Relaxed surfaces of K2Zn2CdGeTe6 (C2/c)

Miller indices refer to the conventional cell with roughly a = 12.2 Å, b = 12.3 Å, c = 22.5 Å, beta = 97.6°. A slab's termination, or an adsorbate's site, needn't be the most stable one. Unless it was free, the lattice is the bulk crystal's, which may come from another functional.

A (001) slab (4 Cd, 4 Ge, 8 K, 24 Te and 8 Zn atoms), relaxed in r2SCAN:
48
Lattice="8.6472 0 0 -0.0594 8.647 0 0 0 35.8603" pbc="T T F"
Te 8.562 7.348 7.707
Te 4.129 7.802 7.703
K 4.272 2.973 8.806
K 8.476 3.538 8.813
Ge 2.024 7.576 9.185
Zn 6.344 7.576 9.282
Te 1.964 1.125 10.662
Te 6.531 1.139 10.683
Te 2.147 5.381 10.66
Te 6.215 5.371 10.689
Cd 4.275 1.13 12.348
Zn 8.547 1.103 12.338
Cd 8.484 5.38 12.337
Zn 4.202 5.407 12.351
Te 8.442 3.118 13.988
Te 4.299 3.391 14.005
Te 4.239 7.473 14.036
Te 8.445 7.684 14.019
Zn 2.042 3.249 15.27
Ge 2.013 7.582 15.432
K 6.14 1.148 16.131
K 6.618 5.361 16.084
Te 2.299 1.052 16.908
Te 1.727 5.455 16.896
Te 6.861 3.192 18.964
Te 6.289 7.595 18.953
K 2.448 7.499 19.729
K 1.97 3.286 19.776
Ge 6.575 1.065 20.429
Zn 6.546 5.398 20.591
Te 0.142 0.963 21.841
Te 4.349 1.174 21.824
Te 4.289 5.256 21.856
Te 0.146 5.529 21.872
Zn 4.386 3.24 23.51
Cd 0.104 3.267 23.523
Zn 0.041 7.544 23.522
Cd 4.313 7.517 23.512
Te 2.373 3.276 25.171
Te 6.44 3.266 25.2
Te 2.057 7.508 25.178
Te 6.623 7.522 25.198
Zn 2.244 1.071 26.578
Ge 6.564 1.071 26.675
K 0.112 5.109 27.048
K 4.315 5.674 27.055
Te 4.459 0.845 28.157
Te 0.025 1.299 28.153

A (11-1) slab (8 Cd, 8 Ge, 16 K, 48 Te and 16 Zn atoms), relaxed in r2SCAN:
96
Lattice="8.6472 0 0 -2.0492 23.3139 0 0 0 32.6799" pbc="T T F"
Te 7.532 4.944 7.816
Te 3.372 5.004 8.078
Zn 1.089 6.028 8.42
Te 1.063 16.984 8.747
Te 5.59 17.185 8.954
K 5.645 7.515 9.267
Te 0.831 8.484 9.568
Zn -0.969 16.038 9.97
Cd 3.292 16.028 10.01
Te 3.382 20.506 10.043
K 7.552 0.111 10.157
Te -0.979 20.563 10.366
Zn 3.303 4.261 10.508
Cd 7.534 4.29 10.468
Zn 1.206 18.941 10.559
K 1.716 11.611 10.659
Ge 5.504 19.167 10.719
Te 5.306 11.151 10.8
K 1.267 23.204 10.824
Te 1.191 2.647 11.125
Te 5.32 2.646 11.072
Te -0.868 14.366 11.911
Ge 1.06 7.719 12
Te 3.299 6.357 12.212
Te 3.291 14.447 12.257
Te 7.482 6.396 12.442
Ge 5.526 13.022 12.446
Te 1.333 18.325 13.104
Te 5.45 18.327 13.225
Ge 1.063 1.857 13.618
Zn 5.438 1.997 13.578
Te 1.289 9.741 13.626
K 5.166 9.056 13.695
Cd -0.874 16.689 13.665
Zn 3.336 16.747 13.696
Te 7.613 0.326 13.847
Te 3.194 0.486 14.304
K -0.906 20.859 14.506
Zn 7.537 5.347 14.865
Cd 3.286 5.375 14.852
Te 5.834 12.367 14.934
K 0.913 13.117 14.891
K 3.325 20.963 14.927
Te 0.976 3.777 15.411
Te 5.522 3.787 15.449
Zn 1.082 8.758 16.144
Te 3.248 15.736 16.081
Te -0.875 15.822 16.307
Te 7.473 7.492 16.373
Zn 5.516 14.555 16.535
Te 3.35 7.577 16.599
Te 1.076 19.527 17.231
Te 5.622 19.537 17.269
Te 0.764 10.947 17.746
K 3.273 2.351 17.752
K 5.685 10.197 17.789
Cd 3.312 17.939 17.828
Zn -0.939 17.967 17.815
K 7.504 2.455 18.174
Te 3.404 22.828 18.376
Te -1.015 22.988 18.833
Zn 3.262 6.566 18.984
Cd 7.472 6.624 19.015
K 1.432 14.258 18.985
Te 5.309 13.573 19.053
Zn 1.16 21.317 19.101
Ge 5.535 21.456 19.062
Te 1.148 4.987 19.455
Te 5.265 4.989 19.576
Ge 1.072 10.292 20.234
Te -0.884 16.918 20.238
Te 3.307 8.867 20.423
Te 3.299 16.957 20.468
Ge 5.538 15.595 20.68
Te 7.466 8.948 20.769
Te 1.278 20.668 21.608
Te 5.407 20.667 21.555
K 5.331 0.11 21.856
Te 1.292 12.163 21.88
Ge 1.094 4.147 21.961
K 4.882 11.703 22.021
Zn 5.392 4.373 22.121
Cd -0.936 19.024 22.212
Zn 3.295 19.053 22.172
Te 7.577 2.751 22.314
K -0.954 23.203 22.523
Te 3.216 2.808 22.637
Cd 3.306 7.285 22.67
Zn 7.567 7.276 22.71
Te 5.767 14.83 23.112
K 0.953 15.799 23.413
Te 1.008 6.129 23.726
Te 5.535 6.33 23.933
Zn 5.509 17.286 24.26
Te 3.226 18.31 24.602
Te -0.934 18.37 24.863

A (110) slab (8 Cd, 8 Ge, 16 K, 48 Te and 16 Zn atoms), relaxed in r2SCAN:
96
Lattice="8.6472 0 0 -1.9898 22.437 0 0 0 32.0745" pbc="T T F"
Te 5.289 4.362 7.468
Te 1.156 4.245 7.697
K 7.005 12.004 8.07
Te 1.398 10.522 8.358
Zn 3.264 5.552 8.479
Cd 7.496 5.633 8.488
Te 3.224 15.683 8.524
Te -0.879 15.403 8.864
Te 7.585 1.208 9.449
Zn 5.379 14.773 9.403
Zn 5.429 2.876 9.661
Ge 1.05 2.669 9.808
Te 3.224 1.243 9.915
K 3.344 20.746 9.982
Te 3.424 7.52 10.095
Te 7.535 7.688 10.298
Ge 1.218 8.988 10.327
K -0.965 21.042 10.394
K 1.572 13.289 10.559
Te 5.135 12.489 10.971
Zn -0.925 16.72 11.071
Cd 3.272 16.718 11.058
Te 1.069 18.444 11.279
Te 5.602 18.421 11.362
Te 5.58 3.974 12.015
Te 0.969 3.983 12.079
Zn 7.544 5.713 12.141
Cd 3.326 5.622 12.218
Te 1.385 10.139 12.642
K 5.139 9.42 12.695
Ge 5.528 13.682 13.208
Te -0.886 15.055 13.17
Te 3.297 15.058 13.401
Zn 1.201 19.555 13.626
Ge 5.535 19.707 13.648
Te 3.415 21.223 13.554
K 3.304 1.744 13.746
Te -0.998 21.213 13.968
K 7.488 1.631 14.167
Te 7.467 7.035 14.371
Zn 1.078 8.303 14.6
Te 3.314 6.967 14.654
Te 5.817 11.98 15.14
K 0.98 12.775 15.173
Cd -0.915 16.498 15.615
Zn 3.356 16.554 15.581
Te 1.323 18.186 15.821
Te 5.44 18.208 15.801
Te 1.158 3.457 16.274
Te 5.276 3.479 16.253
Zn 3.242 5.111 16.493
Cd 7.513 5.166 16.459
K 5.618 8.89 16.901
Te 0.781 9.685 16.934
Te 3.284 14.697 17.42
Zn 5.52 13.362 17.475
Te -0.869 14.63 17.703
K -0.89 20.034 17.907
Te 7.596 0.452 18.107
K 3.295 19.921 18.328
Ge 1.063 1.957 18.427
Zn 5.397 2.11 18.448
Te 3.183 0.442 18.52
Te 3.301 6.606 18.673
Te 7.484 6.61 18.905
Ge 1.07 7.983 18.866
Te 5.213 11.526 19.432
K 1.459 12.245 19.379
Zn -0.946 15.952 19.933
Cd 3.272 16.043 19.856
Te 5.629 17.682 19.995
Te 1.018 17.691 20.06
Te 0.996 3.244 20.713
Te 5.529 3.221 20.795
Cd 3.326 4.947 21.016
Zn 7.523 4.945 21.004
Te 1.463 9.176 21.104
K 5.026 8.376 21.516
K 7.564 0.623 21.681
Ge 5.38 12.677 21.748
Te -0.937 13.976 21.777
Te 3.174 14.145 21.979
K 3.254 0.919 22.092
Te 3.374 20.422 22.159
Ge 5.548 18.996 22.267
Zn 1.169 18.789 22.414
Te -0.987 20.457 22.625
Zn 1.219 6.892 22.671
Te 7.477 6.262 23.21
Te 3.374 5.982 23.55
Cd -0.898 16.032 23.586
Zn 3.334 16.112 23.595
Te 5.2 11.143 23.716
K -0.407 9.661 24.004
Te 5.442 17.42 24.378
Te 1.309 17.303 24.607

A (11-3) slab (8 Cd, 8 Ge, 16 K, 48 Te and 16 Zn atoms), relaxed in r2SCAN with the first 36 atoms held:
96
Lattice="8.6472 0 0 -2.168 32.7477 0 0 0 27.5341" pbc="T T F"
K 0.916 16.874 11.711
Te -0.911 19.943 11.715
Te 1.034 32.161 11.811
Ge 1.016 10.725 11.917
Zn -1.009 22.543 11.883
Cd 3.257 22.507 11.868
Te 5.808 16.247 12.241
Te 1.24 13.282 12.28
Zn 5.491 18.967 12.56
Zn 3.206 7.035 12.692
Cd 7.481 6.992 12.67
Te 3.245 9.696 12.862
K 5.082 12.822 12.916
Te 7.449 9.829 13.015
K -1.004 29.689 13.376
Te 5.334 26.905 13.642
Te 1.261 26.907 13.681
K 3.272 2.715 13.779
K 3.207 30.032 13.755
Te 1.145 5.843 13.892
Te 5.218 5.841 13.853
K 7.484 3.059 14.158
Te -0.97 22.919 14.519
K 1.397 19.925 14.618
Te 3.234 23.052 14.672
Zn 3.273 25.712 14.842
Cd -1.002 25.756 14.864
Zn 0.988 13.781 14.974
Te 0.672 16.5 15.293
Te 5.239 19.466 15.254
Ge 5.463 22.022 15.617
Te 5.445 0.586 15.723
Cd 3.222 10.241 15.666
Zn 7.488 10.204 15.651
Te 7.39 12.804 15.819
K 5.563 15.874 15.823
Te 1.492 20.324 7.397
K 3.029 23.365 8.007
Te -1.143 32.561 7.97
Te 3.733 16.765 8.317
Te -0.726 16.415 8.551
K 1.871 13.806 8.768
K 5.408 29.932 8.92
Zn 3.009 19.097 9.033
Cd -0.322 19.128 9.082
Te 5.502 2.429 9.263
Te 0.794 10.182 9.396
Te 5.356 13.194 9.389
Ge 5.679 15.717 9.689
Te 7.378 6.447 9.819
Zn 1.007 7.614 9.751
K 5.704 9.833 9.812
Cd 3.326 4.011 9.941
Te 3.356 27.187 9.894
Zn 7.504 3.906 9.985
Te 3.381 6.737 10.015
Te -1.101 27.491 10.227
Ge 1.047 0.25 10.383
Te 5.56 23.641 10.609
Te 1 23.663 10.678
Zn 5.393 0.432 10.883
Te 0.993 2.848 11.055
Zn 1.13 26.195 11.142
Ge 5.452 26.211 11.075
Te 3.24 19.739 11.529
Te 5.414 32.173 11.845
Te 1.065 0.575 15.689
Te 3.24 13.008 16.006
Zn 5.35 6.553 16.392
Ge 1.027 6.537 16.459
Te 5.486 29.899 16.479
Zn 1.087 32.316 16.651
Te 0.919 9.107 16.925
Te 5.479 9.085 16.856
Ge 5.433 32.497 17.151
Te 7.58 5.257 17.307
Te 3.099 26.011 17.519
Zn -1.025 28.842 17.549
Te 3.124 5.56 17.64
Cd 3.154 28.737 17.593
K 0.775 22.915 17.722
Te -0.898 26.3 17.715
Ge 0.8 17.031 17.845
Zn 5.472 25.133 17.783
Te 1.123 19.554 18.145
Te 5.686 22.566 18.138
Te 0.977 30.318 18.271
Cd 6.801 13.62 18.452
Zn 3.47 13.651 18.501
K 1.072 2.816 18.614
K 4.609 18.942 18.767
Te 7.205 16.333 18.983
Te 2.746 15.982 19.217
K 3.45 9.383 19.527
Te 7.622 0.187 19.564
Te 4.987 12.423 20.137
